Relaxed structures from a DFT study of one Ru atom on free-standing monolayer 1T-SnS2 with two S vacancies, one in each face and as close as they can be

They can include metastable forms and reference structures, such as a clean host or a free molecule. Learned potentials proposed many of the starting structures, and made any amorphous part.

A slab (RuS30Sn16), relaxed in r2SCAN+rVV10:
47
Lattice="14.6204 0 0 -7.3102 12.6617 0 0 0 17" pbc="T T F"
S 1.035 3.232 6.41
S 11.648 2.746 6.873
S 2.85 5.966 7.243
Sn -0.72 1.935 7.319
S -0.958 5.942 7.252
S 4.442 2.558 7.439
S 8.201 2.599 7.357
S 6.417 5.836 7.401
S 10.018 5.868 7.358
S -2.783 8.975 7.444
S 0.92 9.008 7.432
S -4.529 12.022 7.37
S -0.913 12.126 7.424
S 2.81 11.996 7.48
S 4.599 9.088 7.557
S 8.13 9.111 7.583
Sn 0.98 4.787 8.496
Sn 10.133 1.509 8.705
Sn -2.694 4.748 8.666
Sn 4.568 4.725 8.781
Sn 8.245 4.708 8.8
Sn 2.538 1.487 8.934
Sn 6.346 1.571 8.865
Sn -0.941 7.934 8.866
Sn 2.71 7.886 8.89
Sn 10.033 7.936 8.927
Sn -2.793 11.103 8.875
Sn 0.862 11.088 8.909
Sn 6.399 7.892 9.002
Sn -6.41 11.205 9.085
Sn 4.446 10.885 9.295
Ru -0.121 0.983 9.477
S -0.703 3.356 9.786
S 12.281 0.5 10.026
S 10.219 3.59 10.15
S 2.68 3.851 10.157
S 0.866 6.751 10.213
S 8.295 0.551 10.298
S 6.425 3.685 10.282
S -2.724 6.755 10.293
S 4.54 6.792 10.325
S 4.504 0.542 10.352
S 8.269 6.758 10.359
S -4.591 10.038 10.43
S -0.974 10.033 10.352
S 2.562 9.916 10.52
S 6.323 9.857 10.59

A slab (RuS30Sn16, net moment 2 μB), relaxed in r2SCAN+rVV10:
47
Lattice="14.6204 0 0 -7.3102 12.6617 0 0 0 17" pbc="T T F"
S 1.061 2.747 5.995
S 11.729 2.722 6.2
S 4.816 2.767 6.173
S -0.95 5.824 6.272
S 2.797 5.871 6.322
S -4.548 12.108 6.307
S 8.257 2.669 6.422
S 9.997 5.903 6.449
S -2.822 8.983 6.42
S 0.929 8.975 6.415
S -0.882 12.134 6.375
S 6.459 5.904 6.476
S 2.814 12.051 6.524
S 4.576 9.03 6.6
S 8.149 9.231 6.762
Sn 13.714 1.468 7.241
Sn 2.947 1.689 7.318
Sn 0.906 4.708 7.632
Sn 6.45 1.587 7.839
Sn -2.73 4.73 7.761
Sn 4.598 4.779 7.811
Sn -0.939 7.902 7.824
Sn -2.752 11.102 7.832
Sn 10.051 1.603 7.876
Sn 8.258 4.771 7.931
Sn 2.689 7.854 7.913
Sn 0.857 11.068 7.898
Sn -4.581 7.963 7.994
Sn 6.401 7.894 8.072
Sn 4.352 10.94 8.23
Sn -6.331 11.309 8.341
S -0.837 3.434 8.981
S 2.706 3.549 9.066
S 4.494 0.616 9.165
S 6.385 3.689 9.311
S 10.123 3.729 9.345
S 0.87 6.708 9.255
S -2.703 6.783 9.31
S -0.96 10.032 9.317
S 8.176 0.513 9.361
S 4.467 6.747 9.412
S 8.281 6.82 9.486
S 2.52 9.897 9.503
S -4.409 10.027 9.504
S 12.036 0.382 9.561
S 6.153 10.044 9.838
Ru 6.104 11.996 11.005

A slab (RuS30Sn16), relaxed in r2SCAN+rVV10:
47
Lattice="14.6204 0 0 -7.3102 12.6617 0 0 0 17" pbc="T T F"
S 4.59 8.864 6.849
S 2.66 12.208 6.849
S 0.914 2.725 6.864
S 0.909 8.968 6.906
S -4.495 12.095 6.863
S 11.841 2.616 6.993
S -0.934 5.788 6.968
S 2.768 5.786 6.962
S 10.031 5.793 7.014
S 8.185 8.95 6.992
S -2.766 8.962 6.967
S -0.916 12.17 6.962
S 8.199 2.638 7.075
S 6.381 5.786 7.075
S 4.444 2.568 7.213
Sn 4.362 10.961 8.06
Sn -0.812 1.706 8.274
Sn -6.24 11.11 8.271
Sn 0.935 4.748 8.416
Sn -0.928 7.908 8.394
Sn 2.695 7.867 8.387
Sn -2.732 11.101 8.415
Sn 0.849 11.066 8.387
Sn 6.371 1.582 8.549
Sn 10.053 1.583 8.525
Sn 4.554 4.73 8.549
Sn 8.217 4.747 8.529
Sn -2.743 4.76 8.461
Sn -4.561 7.91 8.46
Sn 6.396 7.919 8.526
Sn 2.632 1.523 8.801
Ru 6.172 12.006 9.4
S 2.761 10.037 9.753
S 8.244 0.474 9.926
S -0.874 3.655 9.875
S -2.74 6.862 9.917
S 0.89 6.873 9.867
S 4.531 6.907 9.925
S -0.916 9.999 9.867
S -4.583 10.082 9.873
S 4.724 0.407 10.041
S 6.409 3.703 10.014
S 10.079 3.716 9.96
S 2.713 3.891 10.042
S 8.256 6.875 9.959
S 11.874 0.688 10.151
S 6.53 9.941 10.151

A slab (RuS30Sn16, net moment 2 μB), relaxed in r2SCAN+rVV10:
47
Lattice="14.6204 0 0 -7.3102 12.6617 0 0 0 17" pbc="T T F"
S 2.513 12.179 6.617
S 1.067 2.6 6.659
S 4.47 8.684 6.714
S 11.858 2.626 6.754
S 4.84 2.766 6.761
S 2.75 5.712 6.82
S 0.772 8.863 6.783
S -0.96 5.756 6.859
S -1.007 12.12 6.884
S 8.336 2.667 6.97
S 10.076 5.912 7.058
S 6.534 6.03 7.082
S -2.923 8.955 7.066
S -4.659 12.122 7.16
S 7.494 10.13 7.56
Sn 4.216 10.863 7.739
Sn 13.762 1.46 7.912
Sn 3.034 1.726 8.03
Sn 0.922 4.657 8.243
Sn 0.825 11.022 8.236
Sn 4.668 4.841 8.347
Sn 2.662 7.813 8.26
Sn 10.156 1.493 8.418
Sn 6.524 1.597 8.386
Sn 11.92 4.626 8.353
Sn -0.911 7.844 8.352
Sn 8.275 4.782 8.467
Sn -2.69 11.08 8.495
Sn 6.344 8.176 8.723
Sn -4.394 7.813 8.78
Ru 6.14 11.77 8.971
Sn -5.966 11.59 9.381
S -0.806 3.397 9.615
S 2.687 9.998 9.568
S 2.764 3.558 9.686
S 8.235 0.435 9.792
S 4.583 0.625 9.81
S 0.912 6.743 9.764
S -0.862 9.955 9.836
S 6.415 3.709 9.859
S 10.121 3.656 9.868
S 4.429 6.803 9.866
S 11.825 0.424 9.977
S -2.558 6.685 9.971
S 8.274 6.907 10.007
S -4.303 9.922 10.211
S 5.816 9.953 10.383

A slab (RuS30Sn16, net moment 2 μB), relaxed in r2SCAN+rVV10:
47
Lattice="14.6204 0 0 -7.3102 12.6617 0 0 0 17" pbc="T T F"
S 0.952 2.707 6.627
S 4.689 2.675 6.629
S 0.857 8.927 6.748
S 2.709 12.143 6.666
S 11.932 2.543 6.754
S 8.258 2.642 6.76
S -0.956 5.815 6.755
S 2.756 5.789 6.762
S 6.433 5.84 6.816
S 10.032 5.867 6.835
S 4.573 8.858 6.766
S -1.028 12.09 6.795
S -2.858 9.038 6.91
S 8.082 9.286 7.134
S -5.108 12.091 7.295
Sn 2.84 1.729 7.927
Ru 7.4 11.412 7.92
Sn 4.632 11.136 8.068
Sn 13.703 1.35 8.174
Sn 6.432 1.559 8.192
Sn 10.057 1.555 8.227
Sn 0.891 4.71 8.159
Sn 11.888 4.696 8.224
Sn 4.597 4.776 8.221
Sn 2.735 7.907 8.206
Sn 0.935 11.054 8.171
Sn 8.246 4.748 8.259
Sn -0.936 7.893 8.27
Sn 6.377 7.912 8.352
Sn 9.98 7.98 8.414
Sn -2.748 11.049 8.45
S -0.845 3.507 9.61
S 2.737 3.585 9.612
S 2.836 10.051 9.579
S 8.188 0.498 9.654
S 11.714 0.506 9.733
S 4.505 0.595 9.651
S 6.377 3.658 9.673
S 10.058 3.671 9.69
S -2.711 6.775 9.726
S 0.921 6.798 9.67
S 4.537 6.825 9.749
S -0.799 10.004 9.733
S 8.21 6.807 9.813
S 6.427 10.167 9.779
S -4.231 9.848 10.125
Sn -6.157 11.603 10.373

A slab (RuS30Sn16, net moment 2 μB), relaxed in r2SCAN+rVV10:
47
Lattice="14.6204 0 0 -7.3102 12.6617 0 0 0 17" pbc="T T F"
Sn 7.651 11.133 6.626
S 8.205 8.587 6.876
S -2.692 8.954 7.188
S -4.709 12.179 7.223
S 8.27 2.6 7.331
S 1.014 2.768 7.27
S 6.354 5.694 7.269
S 10.106 5.734 7.275
S -0.9 5.785 7.311
S 2.782 5.818 7.347
S 0.951 8.967 7.328
S -0.871 12.144 7.253
S 12.003 2.484 7.391
S 4.495 2.568 7.423
S 4.54 9.057 7.351
S 2.833 12.083 7.389
Sn 6.424 7.904 8.553
Sn -4.593 8.007 8.587
Sn -2.733 11.093 8.649
Sn 8.251 4.756 8.731
Sn -0.927 7.894 8.742
Sn -0.711 1.467 8.828
Sn 6.403 1.583 8.795
Sn 10.094 1.583 8.842
Sn -2.703 4.713 8.777
Sn 0.933 4.728 8.774
Sn 4.577 4.716 8.83
Sn 2.742 7.87 8.809
Sn 0.872 11.067 8.779
Sn 2.659 1.555 8.936
Sn 4.391 11.064 9.074
Ru -6.275 11.957 9.081
S 6.7 10.468 9.706
S -4.775 10.303 9.869
S 8.22 6.993 10.091
S 4.662 0.467 10.236
S 8.226 0.506 10.239
S -0.861 3.598 10.247
S 10.06 3.734 10.246
S 0.891 6.83 10.242
S -2.789 6.905 10.166
S 4.661 6.934 10.206
S -0.966 10.009 10.185
S 2.748 3.724 10.335
S 6.459 3.72 10.253
S 11.797 0.528 10.373
S 2.645 9.937 10.371

A slab (RuS30Sn16, net moment 2 μB), relaxed in r2SCAN+rVV10:
47
Lattice="14.6204 0 0 -7.3102 12.6617 0 0 0 17" pbc="T T F"
S 0.872 2.591 6.53
S 4.736 2.736 6.491
S -4.632 12.125 6.53
S 11.666 2.74 6.729
S -0.931 5.842 6.725
S 2.785 5.897 6.73
S 8.203 8.737 6.729
S -2.719 8.938 6.725
S -0.813 12.129 6.73
S 10.055 5.808 6.805
S 1.04 9.043 6.843
S 8.318 2.618 6.864
S 6.425 5.898 6.863
S 4.804 9.265 7.081
S 3.116 12.193 7.08
Ru 5.361 11.539 7.4
Sn 2.9 1.677 7.679
Sn 13.487 1.448 7.785
Sn 7.996 10.96 7.785
Sn 0.905 4.739 8.083
Sn -2.756 11.08 8.083
Sn 6.432 1.586 8.153
Sn 11.874 4.75 8.235
Sn 4.587 4.781 8.152
Sn -0.871 7.94 8.225
Sn 10.048 7.912 8.235
Sn 8.218 4.748 8.267
Sn 2.83 7.996 8.332
Sn 1.028 11.117 8.332
Sn 10.077 1.563 8.563
Sn 6.39 7.949 8.562
S 4.396 0.578 9.431
S 2.696 3.522 9.43
S -0.867 3.436 9.454
S -4.77 10.198 9.454
S 0.911 6.789 9.646
S -0.978 10.059 9.646
S 6.329 3.656 9.659
S -2.708 6.88 9.688
S 8.063 0.541 9.793
S 10.054 3.778 9.795
S 4.497 6.715 9.792
S 8.297 6.822 9.795
Sn 4.714 11.165 9.751
S 2.553 9.917 10.066
S 11.568 0.761 10.509
S 6.441 9.64 10.508

A slab (RuS30Sn16, net moment 2 μB), relaxed in r2SCAN+rVV10:
47
Lattice="14.6204 0 0 -7.3102 12.6617 0 0 0 17" pbc="T T F"
S -4.311 12.108 6.722
S -1.194 5.876 6.847
S 2.94 5.89 6.761
S 8.274 8.841 6.821
S 0.95 9.004 6.794
S 4.666 8.998 6.804
S 4.591 2.654 6.855
S -2.702 8.952 6.867
S -0.817 12.193 6.882
S 2.762 12.316 6.906
S 8.269 2.673 7.027
S 10.026 5.788 7.017
S 6.424 5.865 7.021
S 11.923 2.661 7.262
S 0.466 1.188 7.727
Sn -6.091 10.951 8.005
Sn 0.916 4.668 8.081
Sn 4.534 11.08 8.138
Sn 2.772 7.909 8.235
Sn 2.919 1.574 8.338
Sn -0.86 7.894 8.281
Sn -2.608 11.027 8.297
Sn 0.961 11.079 8.312
Sn 6.427 1.617 8.396
Sn 4.554 4.804 8.394
Sn -4.527 7.907 8.405
Sn 8.195 4.806 8.513
Sn 6.405 8.011 8.509
Sn 9.993 1.624 8.618
Sn -2.788 4.897 8.56
Ru 6.611 12.159 9.088
Sn 13.273 1.974 9.201
S 0.972 6.794 9.634
S -4.507 10.079 9.748
S 2.824 10.055 9.684
S 4.569 0.449 9.821
S 2.849 3.578 9.826
S 4.525 6.908 9.848
S -0.819 9.991 9.782
S 8.152 0.49 9.915
S 6.344 3.692 9.881
S -2.724 7.016 9.92
S 8.257 6.952 9.934
S 9.999 3.778 10.023
S 6.362 10.042 10.057
S 11.677 0.41 10.278
S -1.033 4.038 10.264

A slab (RuS30Sn16, net moment 2 μB), relaxed in r2SCAN+rVV10:
47
Lattice="14.6204 0 0 -7.3102 12.6617 0 0 0 17" pbc="T T F"
S 0.956 2.578 6.566
S 4.792 2.769 6.646
S 2.769 5.685 6.65
S -0.982 5.75 6.737
S -4.537 12.124 6.683
S 0.654 9.139 6.82
S 11.757 2.503 6.857
S 10.045 5.743 6.906
S -2.791 8.918 6.868
S -0.943 12.166 6.914
S 8.307 2.62 6.99
S 6.44 6.029 6.971
S 8.333 8.838 6.955
S 2.658 12.006 7.255
S 5.596 10.364 7.356
Sn 2.959 1.724 7.836
Sn -0.881 1.538 7.973
Sn 2.754 7.957 8.048
Sn 0.921 4.749 8.092
Sn -6.155 10.958 8.18
Sn 11.881 4.657 8.286
Sn 4.592 4.876 8.257
Sn -0.921 7.871 8.256
Sn -2.743 11.049 8.292
Sn 6.414 1.618 8.353
Sn 8.213 4.767 8.403
Sn -4.508 7.825 8.413
Sn 0.707 11.05 8.535
Sn 10.034 1.504 8.601
Sn 6.417 8.06 8.699
Sn 3.964 10.807 9.133
Ru 6.321 11.878 9.075
S 2.688 3.574 9.529
S 4.337 0.575 9.626
S -0.822 3.534 9.565
S 0.981 6.798 9.567
S 6.314 3.715 9.775
S -2.644 6.75 9.786
S -4.529 10.044 9.815
S 10.084 3.701 9.877
S 4.572 6.764 9.872
S 8.314 6.824 9.937
S -1.128 9.965 9.864
S 8.035 0.551 9.973
S 11.76 0.39 10.197
S 2.136 9.924 10.312
S 6.122 9.96 10.434

A slab (RuS30Sn16), relaxed in r2SCAN+rVV10:
47
Lattice="14.6204 0 0 -7.3102 12.6617 0 0 0 17" pbc="T T F"
S 0.91 2.793 6.339
S 11.611 2.842 6.472
S -4.55 11.983 6.545
S -0.917 5.906 6.67
S 8.141 2.669 6.808
S 2.822 5.941 6.753
S 9.979 5.873 6.791
S -2.735 8.966 6.766
S -0.805 12.162 6.762
S 4.43 2.573 6.907
S 8.121 8.804 6.877
S 1.106 9.069 6.861
S 6.341 5.881 6.955
S 3.147 12.174 6.978
Sn 13.609 1.691 7.396
S 4.799 9.45 7.386
Ru 5.377 11.805 7.635
Sn 8.133 11.107 7.89
Sn 0.915 4.724 8.019
Sn -2.752 4.805 8.1
Sn -2.78 11.121 8.137
Sn 10.022 1.646 8.205
Sn -0.902 7.957 8.217
Sn 6.337 1.578 8.283
Sn 4.521 4.706 8.294
Sn 8.192 4.752 8.297
Sn -4.568 7.95 8.288
Sn 0.972 11.145 8.301
Sn 2.559 1.482 8.41
Sn 2.726 7.886 8.401
Sn 6.447 7.905 8.636
S -0.931 3.413 9.293
S 12.169 0.454 9.608
S -4.742 10.176 9.581
S 4.661 0.421 9.738
S 8.276 0.564 9.731
S 10.132 3.688 9.665
S 2.618 3.864 9.692
S -2.722 6.843 9.677
S 0.824 6.765 9.65
S -0.947 10.054 9.652
S 6.384 3.674 9.772
S 4.503 6.792 9.842
Sn 4.661 10.702 9.843
S 8.343 6.772 9.861
S 2.434 9.867 10.159
S 6.532 9.548 10.661
